Relaxed crystal structures

LaSi2 (P6/mmm), relaxed in PBE:
{"group": "P6/mmm", "cell": {"a": 4.143, "c": 4.379}, "sites": [["La", "1a", 0, 0, 0], ["Si", "2d", "1/3", "2/3", 0.5]]}

LaTh2 (P6/mmm), relaxed in PBE:
{"group": "P6/mmm", "cell": {"a": 5.807, "c": 3.556}, "sites": [["La", "1a", 0, 0, 0], ["Th", "2d", "1/3", "2/3", 0.5]]}
